Relaxed structures from a DFT study of these cases:
- an inhibitor layer of bis(dimethylamino)dimethylsilane (bound by SiMe2(NMe2)2 → SiC6H17N2* + ½ H2) on bare Pt(111)
- a full inhibitor layer of bis(dimethylamino)dimethylsilane (bound by SiMe2(NMe2)2 → SiC6H17N2* + ½ H2) on bare Pt(111)

They can include metastable forms and reference structures, such as a clean host or a free molecule. Learned potentials proposed many of the starting structures, and made any amorphous part.

A slab (C6H17N2Pt100Si), relaxed in r2SCAN+rVV10 with the first 50 atoms held:
126
Lattice="13.878 0 0 -6.939 12.0187 0 0 0 25" pbc="T T F"
Pt 0 1.602 6
Pt 2.776 1.602 6
Pt 5.551 1.602 6
Pt 8.327 1.602 6
Pt 11.102 1.602 6
Pt -1.388 4.006 6
Pt 1.388 4.006 6
Pt 4.163 4.006 6
Pt 6.939 4.006 6
Pt 9.715 4.006 6
Pt -2.776 6.41 6
Pt 0 6.41 6
Pt 2.776 6.41 6
Pt 5.551 6.41 6
Pt 8.327 6.41 6
Pt -4.163 8.814 6
Pt -1.388 8.814 6
Pt 1.388 8.814 6
Pt 4.163 8.814 6
Pt 6.939 8.814 6
Pt -5.551 11.217 6
Pt -2.776 11.217 6
Pt 0 11.217 6
Pt 2.776 11.217 6
Pt 5.551 11.217 6
Pt 1.388 0.801 8.266
Pt 4.163 0.801 8.266
Pt 6.939 0.801 8.266
Pt 9.715 0.801 8.266
Pt 12.49 0.801 8.266
Pt 0 3.205 8.266
Pt 2.776 3.205 8.266
Pt 5.551 3.205 8.266
Pt 8.327 3.205 8.266
Pt 11.102 3.205 8.266
Pt -1.388 5.609 8.266
Pt 1.388 5.609 8.266
Pt 4.163 5.609 8.266
Pt 6.939 5.609 8.266
Pt 9.715 5.609 8.266
Pt -2.776 8.012 8.266
Pt 0 8.012 8.266
Pt 2.776 8.012 8.266
Pt 5.551 8.012 8.266
Pt 8.327 8.012 8.266
Pt -4.163 10.416 8.266
Pt -1.388 10.416 8.266
Pt 1.388 10.416 8.266
Pt 4.163 10.416 8.266
Pt 6.939 10.416 8.266
Pt 0.005 0.007 10.494
Pt 2.789 0.003 10.499
Pt 1.395 2.407 10.506
Pt 4.176 2.397 10.494
Pt 6.963 2.38 10.548
Pt 9.693 2.381 10.547
Pt 12.488 2.399 10.492
Pt -2.765 4.801 10.495
Pt 0.008 4.805 10.508
Pt 2.772 4.802 10.506
Pt 5.547 4.798 10.493
Pt 8.329 4.805 10.499
Pt -4.155 7.208 10.507
Pt -1.375 7.214 10.501
Pt 1.391 7.219 10.494
Pt 4.158 7.204 10.494
Pt 6.941 7.205 10.505
Pt -5.544 9.615 10.505
Pt -2.768 9.616 10.507
Pt 0.008 9.643 10.535
Pt 2.775 9.641 10.544
Pt 5.559 9.61 10.499
Pt -1.356 12.006 10.541
Pt 4.14 12.004 10.546
Pt 8.337 -0.001 10.658
Pt 0.019 1.605 12.786
Pt 2.767 1.604 12.79
Pt 5.504 1.609 12.768
Pt 11.154 1.624 12.764
Pt -1.373 4.009 12.789
Pt 1.393 4.003 12.797
Pt 4.159 4.008 12.788
Pt 6.927 4.037 12.764
Pt 9.734 4.04 12.758
Pt -2.767 6.409 12.784
Pt 0.004 6.39 12.79
Pt 2.78 6.394 12.785
Pt 5.556 6.403 12.784
Pt 8.333 6.415 12.79
Pt -4.159 8.808 12.787
Pt -1.397 8.784 12.779
Pt 1.376 8.765 12.758
Pt 4.194 8.777 12.758
Pt 6.956 8.803 12.789
Pt -5.539 11.213 12.781
Pt -2.802 11.213 12.786
Pt 5.601 11.206 12.757
Pt 8.325 1.625 12.967
Pt -0.05 11.185 12.971
Pt 2.803 11.2 12.967
C -0.11 11.138 15.031
N 8.293 1.713 15.146
N 2.869 11.119 15.146
H 6.951 3.341 15.241
H 3.621 9.148 15.243
H 11.309 0.609 15.283
H 6.158 1.763 15.284
H 10.347 2.265 15.275
H 1.858 9.236 15.272
H 9.205 3.597 15.37
H -0.153 10.095 15.358
H 4.956 10.974 15.376
H -1.037 11.608 15.371
C 7.023 2.325 15.639
C 2.77 9.712 15.636
C 9.386 2.565 15.683
C 4.15 11.644 15.687
Si 1.372 11.997 15.687
H 7.03 2.368 16.733
H 2.802 9.694 16.73
H 9.398 2.52 16.778
H 4.113 11.675 16.782
C 8.352 0.004 17.559
H 7.45 0.484 17.943
H 1.408 11.001 17.945
H 9.213 0.518 17.99
